Relaxed surfaces of Ca2Rh6Li6As7 (P-6)

Miller indices refer to the conventional cell with roughly a = 9.9 Å, c = 4.0 Å. A slab's termination, or an adsorbate's site, needn't be the most stable one. Unless it was free, the lattice is the bulk crystal's, which may come from another functional.

A (0001) slab (21 As, 6 Ca, 18 Li and 18 Rh atoms), relaxed in r2SCAN+rVV10 with the first 21 atoms held:
63
Lattice="9.9318 0 0 -4.9659 8.6012 0 0 0 24.684" pbc="T T F"
Ca 0 0 11.376
Rh 6.898 1.451 11.376
Rh 2.774 1.902 11.376
As 4.966 2.867 11.376
Rh -0.867 3.287 11.376
As 1.489 3.988 11.376
Rh 5.226 5.248 11.376
As -2.257 5.317 11.376
Rh 2.553 6.207 11.376
Rh -1.686 7.709 11.376
As 0.768 7.897 11.376
As 2.34 0.373 13.308
Li 4.831 0.926 13.308
As 8.439 1.84 13.308
Li 0.928 2.5 13.308
Li 6.714 3.72 13.308
Li 3.353 3.955 13.308
Ca 0 5.734 13.308
As 4.119 6.388 13.308
Li -3.265 6.547 13.308
Li 2.337 8.155 13.308
As 4.966 2.867 7.222
As 1.014 3.814 7.17
As -2.17 5.816 7.17
As 1.156 7.573 7.17
Ca 0 0 7.455
Rh 6.599 1.25 7.725
Rh 2.749 2.261 7.725
Rh -1.312 3.623 7.681
Rh 5.549 5.09 7.725
Rh 2.484 5.653 7.681
Rh -1.172 7.926 7.681
As 2.349 0.487 9.361
As 8.336 1.791 9.361
Li 0.797 2.573 9.429
Ca 0 5.734 9.365
As 4.213 6.323 9.361
Li -3.136 6.624 9.429
Li 2.339 8.005 9.429
Li 4.833 0.987 9.595
Li 6.66 3.692 9.595
Li 3.404 3.922 9.595
As 4.966 2.867 15.15
Rh 6.902 1.466 15.2
Rh 2.784 1.891 15.2
Rh -0.892 3.307 15.211
Rh 5.211 5.245 15.2
Rh 2.548 6.175 15.211
Rh -1.656 7.72 15.211
Ca 0 0 15.309
As 1.45 3.955 15.346
As -2.266 5.367 15.346
As 0.815 7.88 15.346
Li 4.803 0.99 16.908
Li 6.673 3.665 16.908
Li 3.421 3.946 16.908
As 2.44 0.386 17.111
As 8.378 1.92 17.111
Ca 0 5.734 17.052
As 4.08 6.295 17.111
Li 0.889 2.308 17.211
Li -3.412 6.678 17.211
Li 2.523 8.217 17.211

A (12-31) slab (35 As, 10 Ca, 30 Li and 30 Rh atoms), relaxed in r2SCAN+rVV10 with the first 33 atoms held:
105
Lattice="10.6576 0 0 -1.8236 12.4534 0 0 0 26.4678" pbc="T T F"
As 0.712 5.57 11.213
As 4.284 3.552 11.313
Rh 5.389 5.796 11.343
Rh 1.996 7.708 11.254
As 8.746 12.45 11.494
As 8.147 3.22 12.486
Li 4.37 7.996 12.617
As 8.834 8.493 12.584
As 5.594 10.179 12.644
As 2.103 12.08 12.621
Li 8.007 5.886 12.777
Li 0.507 9.926 12.773
Ca 6.731 0.625 12.999
Rh -0.023 7.008 13.124
Li 3.688 2.043 13.228
Rh 5.861 3.734 13.237
Li -0.347 4.289 13.15
Rh 1.645 0.221 13.285
Rh 9.811 1.584 13.261
Ca 2.804 5.21 13.413
Li 8.032 10.97 13.445
As 2.114 8.175 13.701
Rh 3.398 10.313 13.742
As 5.686 6.157 13.801
Rh 6.791 8.401 13.831
As 1.314 2.601 13.982
As 9.549 5.825 14.974
As 8.82 0.331 15.132
As 5.329 2.232 15.109
Li 5.772 10.601 15.105
As -0.421 11.098 15.072
Li 3.732 0.078 15.261
Li 9.409 8.491 15.265
Li 1.628 2.825 7.429
As 3.485 10.298 7.496
As 6.045 3.156 7.635
As 2.793 4.966 7.731
As -0.794 6.748 7.737
Li 5.161 0.654 7.8
Li 8.318 4.668 7.806
Ca 2.1 7.747 7.927
Li 5.704 11.63 7.874
Li -0.813 9.327 7.98
Li 5.297 5.866 8.312
Rh 7.824 1.889 8.416
Ca 0.06 0.027 8.547
Rh 7.777 7.513 8.538
Rh 1.416 11.02 8.454
As 9.985 2.905 8.712
Rh 5.202 9.091 8.667
As 2.877 0.927 8.824
Rh 4.012 3.164 8.828
Rh 0.559 5.087 8.778
As 7.472 9.89 8.845
As 6.702 0.533 9.967
As 7.427 5.831 10.106
As 4.168 7.501 10.108
As 0.677 9.418 10.066
Li 2.971 5.354 10.156
Li 6.586 3.284 10.348
Li -0.914 7.325 10.354
Ca 3.474 10.434 10.536
Rh 9.243 4.363 10.627
Rh 6.544 11.351 10.639
Li 8.916 1.645 10.725
Rh 4.475 1.135 10.763
Rh 9.095 10.069 10.765
Li 0.461 11.877 10.769
Ca 1.408 2.588 10.912
Li 6.675 8.411 10.952
Ca 8.164 3.263 15.461
Li 1.079 6.89 15.601
Li 5.186 4.635 15.679
Rh 1.416 9.656 15.681
Rh 3.013 2.76 15.807
Rh 0.539 4.136 15.843
Li 0.573 1.15 15.866
Rh 7.333 6.412 15.918
Ca 4.215 7.84 15.933
As 3.596 10.828 16.165
Rh 6.726 0.624 16.327
As 7.023 8.854 16.263
Rh 8.23 11.112 16.35
As 2.763 5.125 16.49
As 2.74 1.227 17.638
As 0.421 8.433 17.564
Li 8.899 0.535 17.692
Li 0.087 11.005 17.69
Li 5.055 2.693 17.796
As 10.193 2.87 17.785
As 6.878 4.854 17.761
Rh 4.673 5.682 17.907
Rh 8.765 8.83 17.858
Rh 2.712 12.237 17.866
Rh 2.171 6.918 17.959
Ca 9.733 5.799 18.054
Rh 7.805 2.723 18.219
Rh 0.59 0.776 18.389
Li 1.939 3.611 18.403
Li 2.479 9.622 18.502
Ca 5.604 10.395 18.451
Li 6.686 7.32 18.574
As 6.514 0.76 18.797
As 8.477 11.014 18.828
As 4.109 7.657 19.113

A (10-10) slab (14 As, 4 Ca, 12 Li and 12 Rh atoms), relaxed in r2SCAN+rVV10 with the first 18 atoms held:
42
Lattice="3.8656 0 0 0 9.9318 0 0 0 30.962" pbc="T T F"
Li 1.933 7.595 11.944
As 0 9.164 12.202
Rh 0 1.686 12.39
Li 1.933 3.265 13.552
As 1.933 5.812 13.711
Rh 0 7.379 13.892
Ca 1.933 0 14.365
As 0 2.257 14.782
Rh 0 4.706 14.851
Li 1.933 6.579 16.145
As 0 8.443 16.111
Li 1.933 3.218 16.379
Rh 0 0.867 16.812
As 0 4.966 17.232
Li 1.933 9.004 17.599
Rh 0 7.158 18.197
As 1.933 1.493 18.259
Rh 0 3.034 18.648
As 0 3.498 7.463
Li 1.933 1.56 7.577
Li 1.933 8.357 7.915
As 0 0.038 8.596
Rh 0 5.602 8.58
Li 1.933 3.978 9.003
Rh 0 2.254 9.547
As 1.933 6.514 9.677
Rh 0 8.029 10.03
Li 1.933 0.136 10.5
As 1.933 2.59 11.124
Ca 0 4.956 11.533
Li 1.933 5.086 19.168
As 1.933 7.557 19.711
Ca 0 9.909 20.131
Li 1.933 2.611 20.54
As 0 4.217 20.815
Rh 0 6.645 21.005
Li 1.933 8.03 22.209
Rh 0 2.281 22.281
As 1.933 0.951 22.793
Rh 0 9.488 22.978
Ca 1.933 4.774 23.074
As 0 7.06 23.432

A (11-20) slab (21 As, 6 Ca, 18 Li and 18 Rh atoms), relaxed in r2SCAN+rVV10 with the first 27 atoms held:
63
Lattice="3.8656 0 0 0 17.2024 0 0 0 30.178" pbc="T T F"
Li 1.933 16.276 12.341
Ca 1.933 2.867 12.476
Ca 0 8.601 12.476
As 0 14.335 12.476
Rh 0 11.954 12.736
As 0 0.704 13.244
Li 1.933 6.101 13.404
As 0 4.613 13.965
Li 1.933 10.655 14.177
Li 1.933 13.482 14.224
Rh 0 15.751 14.408
Li 1.933 0.446 14.813
As 1.933 8.228 14.816
Rh 0 2.394 15.029
Rh 0 6.699 15.249
As 0 11.885 15.185
Li 1.933 4.647 15.829
Rh 0 9.493 15.756
As 1.933 15.363 15.949
As 1.933 2.213 16.595
Rh 0 13.916 16.575
Li 1.933 7.675 17.306
Ca 0 0 17.442
As 0 5.734 17.442
Ca 1.933 11.468 17.442
Rh 0 3.353 17.702
As 0 9.305 18.209
Ca 1.933 11.406 7.717
As 0 9.289 8.226
Li 1.933 14.728 8.384
As 0 13.205 8.95
Li 1.933 2.009 9.154
Li 1.933 4.831 9.469
Rh 0 7.375 9.696
Li 1.933 9.075 9.8
As 1.933 16.809 9.861
Rh 0 10.945 10.094
As 0 3.242 10.187
Rh 0 15.303 10.294
Rh 0 0.852 10.826
Li 1.933 13.254 10.789
As 1.933 6.773 11.02
Rh 0 5.289 11.604
As 1.933 10.856 11.628
Li 1.933 14.712 18.383
As 0 13.216 18.935
Li 1.933 2.063 19.091
Li 1.933 4.957 19.18
Rh 0 7.156 19.364
Li 1.933 9.014 19.773
As 1.933 16.823 19.784
Rh 0 10.974 20.003
As 0 3.26 20.133
Rh 0 15.284 20.287
Rh 0 0.902 20.446
Li 1.933 13.128 20.765
As 1.933 6.736 21.086
Rh 0 5.288 21.296
As 1.933 10.701 21.684
Li 1.933 16.021 22.22
Ca 0 8.545 22.297
As 0 14.176 22.355
Rh 0 11.886 22.542
